Relaxed structures from a DFT study of F at the Σ9 (221)[1-10] symmetric tilt grain boundary in fcc Ir

They can include metastable forms and reference structures, such as a clean host or a free molecule. Learned potentials proposed many of the starting structures, and made any amorphous part.

A periodic cell (FIr152), relaxed in r2SCAN with the first 24 atoms held:
153
Lattice="5.4376 8.1564 0 -5.4376 8.1564 0 0 0 24.9579" pbc="T T T"
Ir -3.399 6.175 0.545
Ir -0.68 6.175 0.545
Ir 2.039 6.175 0.545
Ir -0.68 14.331 0.545
Ir -4.758 8.354 1.165
Ir -2.039 8.355 1.165
Ir 0.68 8.355 1.165
Ir 3.399 8.355 1.165
Ir -0.68 2.534 1.722
Ir -3.399 10.689 1.722
Ir -0.68 10.69 1.722
Ir 2.039 10.69 1.722
Ir -2.039 6.612 23.236
Ir 0.68 6.612 23.236
Ir 3.399 6.612 23.236
Ir 0.68 14.768 23.236
Ir -0.68 4.277 23.792
Ir 2.039 4.277 23.792
Ir -0.68 12.433 23.792
Ir 2.039 12.433 23.792
Ir 0.68 2.096 24.413
Ir -2.039 10.253 24.413
Ir 0.68 10.253 24.413
Ir 3.399 10.253 24.413
Ir -2.039 4.762 2.393
Ir 0.678 4.762 2.393
Ir -2.04 12.919 2.393
Ir 0.68 12.919 2.392
Ir -3.398 7.028 3.047
Ir -0.68 7.028 3.047
Ir 2.039 7.029 3.05
Ir -0.679 15.186 3.05
Ir -2.039 9.306 3.65
Ir 0.679 1.151 3.666
Ir 0.682 9.308 3.666
Ir 3.399 9.307 3.671
Ir -0.681 3.409 4.294
Ir 2.037 3.41 4.289
Ir -0.678 11.566 4.288
Ir 2.04 11.565 4.294
Ir -2.04 5.68 4.963
Ir 0.677 5.68 4.961
Ir 3.398 5.68 4.959
Ir 0.682 13.836 4.961
Ir -3.391 7.97 5.582
Ir -0.685 7.97 5.581
Ir 2.038 7.968 5.59
Ir 4.761 7.968 5.59
Ir 0.68 2.058 6.222
Ir -2.039 10.209 6.187
Ir 0.68 10.215 6.222
Ir 3.399 10.213 6.228
Ir 2.037 4.302 6.845
Ir -0.678 12.458 6.845
Ir -0.683 4.304 6.858
Ir 2.042 12.461 6.857
Ir -2.038 6.589 7.49
Ir 0.672 6.597 7.476
Ir 3.4 6.599 7.478
Ir 0.689 14.753 7.476
Ir -3.398 8.863 8.151
Ir -0.679 8.862 8.15
Ir 2.039 8.869 8.155
Ir 4.759 8.869 8.155
Ir -2.038 11.1 8.728
Ir 0.677 2.966 8.789
Ir 0.685 11.123 8.787
Ir 3.399 11.12 8.793
Ir -3.39 5.238 9.41
Ir -0.688 5.238 9.41
Ir 2.009 5.274 9.358
Ir -0.649 13.429 9.359
Ir -4.749 7.513 10.053
Ir -2.038 7.505 10.066
Ir 0.672 7.513 10.052
Ir 3.4 7.519 10.058
Ir -0.671 1.584 10.74
Ir -3.394 9.747 10.727
Ir -0.682 9.748 10.725
Ir 2.033 9.74 10.742
Ir -2.039 12.118 11.052
Ir -2.039 3.895 11.319
Ir 0.687 3.9 11.31
Ir 0.672 12.056 11.307
Ir -3.404 6.072 11.925
Ir -0.674 6.074 11.924
Ir 2.037 6.133 11.891
Ir -0.677 14.289 11.891
Ir 0.703 1.935 13.025
Ir -2.038 9.897 13.026
Ir 0.657 10.093 13.024
Ir 3.399 10.113 13.022
F -2.043 12.03 13.007
Ir -3.414 7.88 13.689
Ir -0.667 7.88 13.689
Ir 2.033 7.937 13.671
Ir 4.763 7.937 13.671
Ir -2.041 5.566 14.192
Ir 0.697 5.557 14.181
Ir 0.656 13.714 14.184
Ir 3.395 5.703 14.318
Ir -0.68 3.366 14.88
Ir 2.035 11.521 14.88
Ir 1.993 3.323 15.009
Ir -0.637 11.477 15.008
Ir 3.398 9.27 15.546
Ir 0.676 1.096 15.565
Ir -2.042 9.24 15.589
Ir 0.681 9.253 15.565
Ir -3.402 6.967 16.186
Ir -0.678 6.967 16.187
Ir 2.032 6.997 16.186
Ir -0.674 15.152 16.186
Ir -2.04 4.727 16.793
Ir 0.674 4.73 16.807
Ir -2.039 12.876 16.818
Ir 0.684 12.884 16.806
Ir -0.684 2.466 17.471
Ir -3.403 10.609 17.502
Ir -0.675 10.609 17.501
Ir 2.044 10.622 17.472
Ir -4.756 8.338 18.107
Ir -2.039 8.327 18.108
Ir 0.676 8.338 18.106
Ir 3.397 8.341 18.093
Ir -3.399 6.089 18.736
Ir -0.68 6.089 18.736
Ir 2.038 6.097 18.736
Ir -0.679 14.253 18.736
Ir -2.039 3.851 19.368
Ir 0.679 3.85 19.373
Ir -2.04 12.007 19.378
Ir 0.68 12.007 19.373
Ir -0.681 1.567 19.993
Ir -3.396 9.72 20.013
Ir -0.684 9.721 20.013
Ir 2.038 9.724 19.993
Ir -4.757 7.46 20.666
Ir -2.04 7.462 20.676
Ir 0.678 7.46 20.666
Ir 3.398 7.46 20.663
Ir -3.398 5.207 21.291
Ir -0.681 5.207 21.29
Ir 2.038 5.208 21.289
Ir -0.68 13.364 21.289
Ir 0.68 2.934 21.909
Ir -2.039 11.091 21.914
Ir 0.68 11.091 21.91
Ir 3.399 11.091 21.907
Ir -3.399 8.827 22.575
Ir -0.678 8.827 22.576
Ir 2.04 8.83 22.561
Ir 4.758 8.83 22.561

A periodic cell (FIr151), relaxed in r2SCAN with the first 24 atoms held:
152
Lattice="5.4376 8.1564 0 -5.4376 8.1564 0 0 0 24.9579" pbc="T T T"
Ir -3.399 6.175 0.545
Ir -0.68 6.175 0.545
Ir 2.039 6.175 0.545
Ir -0.68 14.331 0.545
Ir -4.758 8.354 1.165
Ir -2.039 8.355 1.165
Ir 0.68 8.355 1.165
Ir 3.399 8.355 1.165
Ir -0.68 2.534 1.722
Ir -3.399 10.689 1.722
Ir -0.68 10.69 1.722
Ir 2.039 10.69 1.722
Ir -2.039 6.612 23.236
Ir 0.68 6.612 23.236
Ir 3.399 6.612 23.236
Ir 0.68 14.768 23.236
Ir -0.68 4.277 23.792
Ir 2.039 4.277 23.792
Ir -0.68 12.433 23.792
Ir 2.039 12.433 23.792
Ir 0.68 2.096 24.413
Ir -2.039 10.253 24.413
Ir 0.68 10.253 24.413
Ir 3.399 10.253 24.413
Ir -2.04 4.758 2.402
Ir 0.68 4.758 2.402
Ir -2.04 12.916 2.404
Ir 0.68 12.916 2.404
Ir -3.397 7.025 3.054
Ir -0.68 7.022 3.056
Ir 2.038 7.025 3.054
Ir -0.68 15.18 3.058
Ir 0.679 1.147 3.676
Ir -2.042 9.296 3.687
Ir 0.682 9.296 3.686
Ir 3.399 9.303 3.676
Ir -0.68 3.402 4.305
Ir 2.039 3.403 4.309
Ir -0.68 11.56 4.307
Ir 2.038 11.56 4.309
Ir -2.04 5.668 4.977
Ir 0.679 5.668 4.975
Ir 3.402 5.673 4.979
Ir 0.676 13.831 4.98
Ir -3.393 7.955 5.602
Ir -0.679 7.96 5.606
Ir 2.036 7.958 5.601
Ir 4.759 7.961 5.602
Ir 0.682 2.048 6.243
Ir -2.034 10.212 6.245
Ir 0.676 10.211 6.245
Ir 3.397 10.205 6.241
Ir -0.679 4.29 6.875
Ir 2.062 4.301 6.89
Ir -0.68 12.461 6.91
Ir 2.016 12.458 6.891
Ir -2.04 6.577 7.503
Ir 0.683 6.578 7.502
Ir 3.387 6.597 7.49
Ir 0.693 14.751 7.496
Ir 4.759 8.818 8.179
Ir -3.392 8.855 8.166
Ir -0.679 8.853 8.17
Ir 2.034 8.854 8.164
Ir 0.684 2.942 8.807
Ir -2.034 11.127 8.814
Ir 0.672 11.129 8.815
Ir 3.395 11.1 8.807
Ir -3.372 5.214 9.418
Ir -0.678 5.221 9.422
Ir 2.008 5.212 9.418
F -0.71 13.634 9.689
Ir -4.716 7.527 10.095
Ir -2.033 7.493 10.067
Ir 0.676 7.495 10.069
Ir 3.36 7.528 10.095
Ir -0.678 1.562 10.749
Ir -3.398 9.708 10.748
Ir 2.04 9.705 10.748
Ir -0.679 9.755 10.723
Ir -2.032 3.886 11.329
Ir 0.674 3.886 11.331
Ir -2.007 12.045 11.346
Ir 0.652 12.046 11.346
Ir -0.677 14.261 11.841
Ir -3.407 6.06 11.91
Ir -0.678 6.071 11.926
Ir 2.05 6.062 11.908
Ir 0.677 1.961 13.018
Ir -2.047 10.117 13.012
Ir 0.687 10.116 13.012
Ir 3.401 10.118 13.017
Ir -3.406 7.936 13.647
Ir 2.044 7.935 13.648
Ir 4.757 7.91 13.646
Ir -0.682 7.959 13.638
Ir -2.041 5.603 14.183
Ir 0.678 5.603 14.182
Ir 3.4 5.593 14.174
Ir 0.672 13.748 14.172
Ir -0.681 3.382 14.875
Ir 2.036 3.381 14.879
Ir -0.681 11.534 14.872
Ir 2.039 11.539 14.878
Ir 0.673 1.115 15.528
Ir -2.045 9.275 15.529
Ir 0.682 9.275 15.529
Ir 3.402 9.272 15.527
Ir -0.68 7 16.149
Ir -0.68 15.148 16.149
Ir -3.398 6.997 16.151
Ir 2.038 6.997 16.151
Ir -2.04 4.745 16.776
Ir 0.68 4.746 16.776
Ir -2.04 12.901 16.777
Ir 0.679 12.901 16.776
Ir -0.68 2.478 17.448
Ir -0.68 10.636 17.448
Ir -3.4 10.635 17.45
Ir 2.04 10.636 17.45
Ir -4.76 8.349 18.075
Ir 3.399 8.349 18.075
Ir -2.041 8.35 18.074
Ir 0.68 8.351 18.074
Ir -3.399 6.106 18.714
Ir -0.68 6.107 18.712
Ir 2.039 6.106 18.714
Ir -0.68 14.262 18.714
Ir -2.039 3.862 19.351
Ir 0.679 3.862 19.351
Ir -2.04 12.018 19.351
Ir 0.68 12.018 19.35
Ir -0.68 1.577 19.978
Ir -3.399 9.733 19.978
Ir -0.681 9.733 19.976
Ir 2.039 9.733 19.978
Ir -4.759 7.468 20.65
Ir 3.398 7.467 20.65
Ir -2.041 7.468 20.651
Ir 0.68 7.468 20.65
Ir -3.4 5.213 21.277
Ir -0.681 5.214 21.276
Ir 2.038 5.213 21.276
Ir -0.681 13.369 21.277
Ir 0.68 2.939 21.899
Ir -2.039 11.096 21.898
Ir 0.68 11.096 21.898
Ir 3.399 11.096 21.899
Ir -3.398 8.832 22.552
Ir -0.679 8.833 22.551
Ir 2.04 8.833 22.552
Ir 4.758 8.833 22.552

A slab (FIr152), relaxed in r2SCAN with the first 24 atoms held:
153
Lattice="5.4376 8.1564 0 -5.4376 8.1564 0 0 0 36.75" pbc="T T F"
Ir -2.041 6.624 16.655
Ir 0.678 6.623 16.655
Ir 3.397 6.624 16.655
Ir 0.678 14.78 16.655
Ir -0.682 4.281 17.218
Ir 2.037 4.28 17.218
Ir -0.681 12.437 17.218
Ir 2.037 12.437 17.218
Ir 0.678 2.099 17.826
Ir -2.041 10.255 17.826
Ir 0.678 10.255 17.826
Ir 3.397 10.255 17.826
Ir -3.401 6.177 18.92
Ir -0.682 6.177 18.92
Ir 2.037 6.177 18.92
Ir -0.681 14.333 18.92
Ir -4.76 8.358 19.527
Ir -2.041 8.359 19.527
Ir 0.678 8.359 19.527
Ir 3.397 8.359 19.527
Ir -0.682 2.546 20.09
Ir -3.401 10.701 20.09
Ir -0.681 10.702 20.09
Ir 2.037 10.702 20.09
F 0.685 2.643 4.628
Ir 0.681 1.965 6.42
Ir -1.989 10.1 6.508
Ir 0.681 10.102 6.504
Ir 3.351 10.1 6.508
Ir -0.676 7.915 7.085
Ir 2.035 7.916 7.086
Ir -3.41 7.953 7.085
Ir 4.767 7.953 7.085
Ir -2.046 5.725 7.698
Ir 0.677 5.706 7.705
Ir 3.402 5.725 7.699
Ir 0.678 13.874 7.702
Ir -0.678 3.425 8.207
Ir 2.039 3.425 8.206
Ir -0.675 11.609 8.208
Ir 2.034 11.61 8.21
Ir 0.681 1.165 8.926
Ir -2.033 9.307 8.96
Ir 0.681 9.304 8.967
Ir 3.395 9.306 8.96
Ir -3.402 7.022 9.607
Ir -0.68 7.009 9.603
Ir 2.041 7.009 9.604
Ir -0.674 15.178 9.608
Ir -2.033 4.737 10.187
Ir 0.683 4.738 10.198
Ir -2.041 12.893 10.187
Ir 0.682 12.906 10.197
Ir -0.676 2.482 10.859
Ir -3.402 10.638 10.859
Ir -0.679 10.648 10.861
Ir 2.039 10.648 10.861
Ir -4.759 8.362 11.52
Ir -2.043 8.376 11.479
Ir 0.678 8.376 11.478
Ir 3.399 8.377 11.479
Ir -3.396 6.119 12.142
Ir -0.68 6.122 12.142
Ir 2.039 6.122 12.142
Ir -0.683 14.276 12.142
Ir -2.038 3.88 12.763
Ir 0.68 3.88 12.761
Ir -2.039 12.037 12.763
Ir 0.68 12.04 12.764
Ir -0.681 1.599 13.402
Ir -3.398 9.755 13.402
Ir -0.68 9.753 13.4
Ir 2.038 9.754 13.401
Ir -4.76 7.476 14.076
Ir -2.039 7.475 14.071
Ir 0.678 7.477 14.07
Ir 3.396 7.476 14.072
Ir -3.399 5.223 14.696
Ir -0.681 5.224 14.695
Ir 2.036 5.223 14.695
Ir -0.683 13.38 14.696
Ir 0.679 2.955 15.319
Ir -2.039 11.113 15.319
Ir 0.679 11.111 15.319
Ir 3.397 11.112 15.319
Ir -3.399 8.847 15.963
Ir -0.681 8.846 15.961
Ir 2.037 8.846 15.961
Ir 4.756 8.847 15.963
Ir -2.041 4.768 20.785
Ir 0.678 4.768 20.785
Ir -2.041 12.924 20.785
Ir 0.678 12.925 20.785
Ir -3.4 7.034 21.427
Ir -0.681 7.034 21.427
Ir 2.038 7.034 21.427
Ir -0.681 15.19 21.427
Ir 0.677 1.147 22.05
Ir -2.041 9.303 22.05
Ir 3.396 9.303 22.05
Ir 0.678 9.303 22.05
Ir -0.682 3.399 22.676
Ir 2.037 3.4 22.676
Ir -0.681 11.556 22.676
Ir 2.037 11.556 22.676
Ir -2.04 5.674 23.345
Ir 0.679 5.675 23.345
Ir 3.398 5.674 23.345
Ir 0.679 13.831 23.345
Ir -3.398 7.961 23.982
Ir -0.68 7.961 23.982
Ir 2.039 7.961 23.982
Ir 4.758 7.961 23.982
Ir 0.679 2.045 24.601
Ir -2.04 10.202 24.601
Ir 0.679 10.202 24.601
Ir 3.397 10.202 24.601
Ir -0.682 4.298 25.269
Ir 2.037 4.298 25.269
Ir -0.682 12.455 25.269
Ir 2.037 12.455 25.269
Ir -2.04 6.568 25.885
Ir 0.679 6.568 25.885
Ir 3.398 6.568 25.885
Ir 0.679 14.725 25.885
Ir -3.397 8.82 26.548
Ir -0.678 8.82 26.548
Ir 2.041 8.82 26.548
Ir 4.76 8.82 26.548
Ir 0.68 2.928 27.143
Ir -2.039 11.085 27.143
Ir 0.68 11.085 27.143
Ir 3.399 11.085 27.143
Ir -3.398 5.223 27.783
Ir -0.679 5.223 27.783
Ir 2.04 5.223 27.783
Ir -0.679 13.379 27.783
Ir -4.759 7.516 28.537
Ir -2.04 7.516 28.537
Ir 0.678 7.516 28.537
Ir 3.397 7.516 28.537
Ir -0.683 1.63 29.047
Ir -3.401 9.786 29.046
Ir -0.683 9.786 29.047
Ir 2.036 9.786 29.047
Ir -2.041 3.846 29.662
Ir 0.678 3.846 29.662
Ir -2.041 12.003 29.662
Ir 0.678 12.003 29.662
Ir -3.399 6.021 30.244
Ir -0.68 6.022 30.244
Ir 2.039 6.022 30.244
Ir -0.68 14.178 30.244

A slab (FIr152), relaxed in r2SCAN with the first 24 atoms held:
153
Lattice="5.4376 8.1564 0 -5.4376 8.1564 0 0 0 36.75" pbc="T T F"
Ir -2.041 6.624 16.655
Ir 0.678 6.623 16.655
Ir 3.397 6.624 16.655
Ir 0.678 14.78 16.655
Ir -0.682 4.281 17.218
Ir 2.037 4.28 17.218
Ir -0.681 12.437 17.218
Ir 2.037 12.437 17.218
Ir 0.678 2.099 17.826
Ir -2.041 10.255 17.826
Ir 0.678 10.255 17.826
Ir 3.397 10.255 17.826
Ir -3.401 6.177 18.92
Ir -0.682 6.177 18.92
Ir 2.037 6.177 18.92
Ir -0.681 14.333 18.92
Ir -4.76 8.358 19.527
Ir -2.041 8.359 19.527
Ir 0.678 8.359 19.527
Ir 3.397 8.359 19.527
Ir -0.682 2.546 20.09
Ir -3.401 10.701 20.09
Ir -0.681 10.702 20.09
Ir 2.037 10.702 20.09
F -3.404 10.654 4.9
Ir 0.67 1.956 6.453
Ir -2.034 10.11 6.455
Ir 0.695 10.1 6.504
Ir 3.381 10.099 6.505
Ir -3.401 7.913 7.098
Ir -0.685 7.936 7.086
Ir 2.036 7.915 7.084
Ir 4.759 7.935 7.085
Ir -2.043 5.717 7.7
Ir 0.674 5.711 7.702
Ir 3.396 5.712 7.702
Ir 0.676 13.873 7.7
Ir -0.681 3.431 8.211
Ir 2.037 3.438 8.25
Ir -0.683 11.588 8.209
Ir 2.036 11.603 8.21
Ir 0.674 1.155 8.939
Ir -2.035 9.311 8.939
Ir 0.682 9.303 8.965
Ir 3.394 9.303 8.965
Ir -3.4 7.017 9.614
Ir -0.682 7.013 9.604
Ir 2.038 7.008 9.602
Ir -0.679 15.17 9.603
Ir -2.036 4.739 10.19
Ir 0.68 4.74 10.197
Ir -2.039 12.895 10.197
Ir 0.677 12.896 10.19
Ir -0.681 2.488 10.86
Ir -3.4 10.634 10.861
Ir -0.68 10.644 10.859
Ir 2.038 10.647 10.862
Ir -4.761 8.37 11.493
Ir -2.042 8.37 11.493
Ir 0.675 8.376 11.478
Ir 3.397 8.376 11.478
Ir -3.4 6.117 12.139
Ir -0.681 6.121 12.143
Ir 2.037 6.121 12.143
Ir -0.683 14.277 12.143
Ir -2.04 3.881 12.764
Ir 0.679 3.879 12.763
Ir -2.04 12.036 12.764
Ir 0.678 12.038 12.764
Ir -0.682 1.597 13.402
Ir -3.4 9.755 13.402
Ir -0.682 9.753 13.401
Ir 2.038 9.752 13.401
Ir -4.76 7.477 14.073
Ir -2.042 7.477 14.073
Ir 0.678 7.476 14.069
Ir 3.396 7.476 14.07
Ir -3.401 5.223 14.695
Ir -0.682 5.224 14.696
Ir 2.036 5.223 14.695
Ir -0.683 13.38 14.696
Ir 0.678 2.955 15.319
Ir -2.04 11.111 15.319
Ir 0.679 11.111 15.319
Ir 3.397 11.111 15.319
Ir -3.401 8.847 15.964
Ir -0.681 8.846 15.961
Ir 2.037 8.845 15.96
Ir 4.756 8.846 15.961
Ir -2.041 4.768 20.785
Ir 0.678 4.768 20.785
Ir -2.041 12.924 20.785
Ir 0.678 12.925 20.785
Ir -3.4 7.034 21.427
Ir -0.681 7.034 21.427
Ir 2.038 7.034 21.428
Ir -0.681 15.191 21.427
Ir 0.677 1.147 22.05
Ir -2.041 9.303 22.05
Ir 3.396 9.303 22.05
Ir 0.678 9.303 22.05
Ir -0.682 3.399 22.676
Ir 2.037 3.4 22.675
Ir -0.682 11.556 22.676
Ir 2.037 11.556 22.676
Ir -2.04 5.675 23.345
Ir 0.679 5.675 23.345
Ir 3.398 5.675 23.345
Ir 0.679 13.831 23.345
Ir -3.398 7.961 23.982
Ir -0.68 7.961 23.982
Ir 2.039 7.961 23.983
Ir 4.758 7.961 23.982
Ir 0.679 2.046 24.601
Ir -2.04 10.202 24.601
Ir 0.679 10.202 24.601
Ir 3.397 10.202 24.601
Ir -0.682 4.298 25.269
Ir 2.037 4.298 25.269
Ir -0.682 12.455 25.269
Ir 2.037 12.455 25.269
Ir -2.04 6.569 25.885
Ir 0.679 6.569 25.885
Ir 3.398 6.569 25.885
Ir 0.679 14.725 25.885
Ir -3.397 8.82 26.548
Ir -0.678 8.82 26.548
Ir 2.041 8.82 26.548
Ir 4.76 8.82 26.548
Ir 0.68 2.929 27.143
Ir -2.039 11.085 27.143
Ir 0.68 11.085 27.143
Ir 3.399 11.085 27.143
Ir -3.398 5.223 27.783
Ir -0.679 5.223 27.783
Ir 2.04 5.223 27.783
Ir -0.679 13.379 27.783
Ir -4.759 7.516 28.537
Ir -2.04 7.516 28.537
Ir 0.678 7.516 28.537
Ir 3.397 7.516 28.537
Ir -0.683 1.63 29.047
Ir -3.401 9.786 29.047
Ir -0.683 9.786 29.047
Ir 2.036 9.786 29.047
Ir -2.041 3.847 29.662
Ir 0.678 3.847 29.662
Ir -2.041 12.003 29.662
Ir 0.678 12.003 29.662
Ir -3.399 6.022 30.244
Ir -0.68 6.022 30.244
Ir 2.039 6.022 30.244
Ir -0.68 14.178 30.244

A slab (FIr151), relaxed in r2SCAN with the first 24 atoms held:
152
Lattice="5.4376 8.1564 0 -5.4376 8.1564 0 0 0 36.75" pbc="T T F"
Ir -2.041 6.624 16.655
Ir 0.678 6.623 16.655
Ir 3.397 6.624 16.655
Ir 0.678 14.78 16.655
Ir -0.682 4.281 17.218
Ir 2.037 4.28 17.218
Ir -0.681 12.437 17.218
Ir 2.037 12.437 17.218
Ir 0.678 2.099 17.826
Ir -2.041 10.255 17.826
Ir 0.678 10.255 17.826
Ir 3.397 10.255 17.826
Ir -3.401 6.177 18.92
Ir -0.682 6.177 18.92
Ir 2.037 6.177 18.92
Ir -0.681 14.333 18.92
Ir -4.76 8.358 19.527
Ir -2.041 8.359 19.527
Ir 0.678 8.359 19.527
Ir 3.397 8.359 19.527
Ir -0.682 2.546 20.09
Ir -3.401 10.701 20.09
Ir -0.681 10.702 20.09
Ir 2.037 10.702 20.09
Ir 0.679 1.944 6.501
Ir -2.039 10.1 6.501
Ir 0.679 10.1 6.501
Ir 3.398 10.101 6.501
Ir -3.4 7.925 7.084
Ir -0.681 7.925 7.084
Ir 2.037 7.925 7.084
Ir 4.756 7.925 7.084
Ir -2.042 5.708 7.699
Ir 0.677 5.708 7.699
Ir 3.395 5.709 7.699
Ir 0.677 13.865 7.699
Ir -0.681 3.438 8.208
Ir 2.038 3.438 8.208
Ir -0.681 11.595 8.208
Ir 2.038 11.595 8.208
Ir 0.68 1.145 8.962
Ir -2.038 9.302 8.962
Ir 0.68 9.302 8.962
Ir 3.399 9.302 8.962
Ir -3.398 7.007 9.603
Ir -0.68 7.007 9.602
Ir 2.039 7.007 9.603
Ir -0.68 15.164 9.603
Ir -2.038 4.742 10.197
Ir 0.681 4.742 10.197
Ir -2.038 12.899 10.197
Ir 0.681 12.899 10.197
Ir -0.68 2.49 10.86
Ir -3.399 10.647 10.86
Ir -0.68 10.647 10.86
Ir 2.039 10.647 10.86
Ir -4.761 8.377 11.476
Ir -2.042 8.377 11.476
Ir 0.677 8.377 11.476
Ir 3.396 8.377 11.476
Ir -3.4 6.124 12.144
Ir -0.681 6.124 12.144
Ir 2.038 6.124 12.145
Ir -0.681 14.28 12.145
Ir -2.039 3.883 12.763
Ir 0.68 3.883 12.763
Ir -2.039 12.04 12.763
Ir 0.68 12.04 12.763
Ir -0.681 1.597 13.4
Ir -3.4 9.753 13.401
Ir -0.681 9.753 13.4
Ir 2.038 9.753 13.401
Ir -4.76 7.478 14.07
Ir -2.041 7.478 14.07
Ir 0.678 7.478 14.07
Ir 3.397 7.478 14.07
Ir -3.401 5.225 14.695
Ir -0.682 5.225 14.696
Ir 2.037 5.225 14.696
Ir -0.682 13.382 14.696
Ir 0.679 2.956 15.318
Ir -2.04 11.113 15.318
Ir 0.679 11.112 15.318
Ir 3.397 11.113 15.318
Ir -3.401 8.847 15.96
Ir -0.681 8.847 15.96
Ir 2.037 8.847 15.96
Ir 4.756 8.846 15.96
Ir -2.042 4.766 20.783
Ir 0.678 4.767 20.782
Ir -2.04 12.926 20.78
Ir 0.678 12.924 20.783
Ir -3.399 7.033 21.427
Ir -0.681 7.034 21.427
Ir 2.038 7.034 21.426
Ir -0.68 15.191 21.426
Ir 0.677 1.147 22.045
Ir -2.038 9.306 22.049
Ir 3.396 9.303 22.046
Ir 0.676 9.305 22.053
Ir -0.683 3.399 22.671
Ir 2.039 3.4 22.672
Ir -0.681 11.564 22.694
Ir 2.038 11.555 22.674
Ir -2.04 5.675 23.342
Ir 0.679 5.675 23.339
Ir 3.399 5.683 23.343
Ir 0.678 13.836 23.346
Ir -3.398 7.962 23.972
Ir -0.679 7.959 23.978
Ir 2.037 7.959 23.973
Ir 4.758 7.956 23.983
Ir 0.675 2.041 24.597
Ir -2.046 10.192 24.622
Ir 0.684 10.195 24.621
Ir 3.397 10.201 24.598
Ir 2.039 4.288 25.23
Ir -0.681 4.296 25.261
Ir -0.683 12.458 25.263
Ir 2.032 12.456 25.265
Ir -2.038 6.566 25.88
Ir 0.68 6.56 25.879
Ir 3.397 6.561 25.89
Ir 0.678 14.726 25.889
Ir -3.393 8.82 26.54
Ir 2.034 8.816 26.535
Ir 4.756 8.812 26.549
Ir -0.673 8.82 26.56
Ir 0.683 2.934 27.131
Ir -2.04 11.112 27.144
Ir 0.673 11.1 27.144
Ir 3.401 11.085 27.134
Ir -3.417 5.234 27.788
Ir -0.678 5.219 27.765
Ir 2.062 5.245 27.819
Ir -0.675 13.418 27.876
Ir -4.741 7.508 28.499
Ir -2.04 7.542 28.508
Ir 0.69 7.509 28.511
Ir 3.386 7.502 28.477
Ir -0.677 1.616 29.032
Ir -3.41 9.793 29.048
Ir 2.038 9.791 29.042
Ir -0.684 9.82 29.052
Ir 0.698 3.849 29.648
Ir -2.054 12.01 29.628
Ir 0.703 12.016 29.638
Ir -2.039 3.811 29.652
Ir -3.317 6.017 30.221
Ir -0.716 6.013 30.22
Ir 1.957 6.05 30.308
F 2.421 6.547 32.072
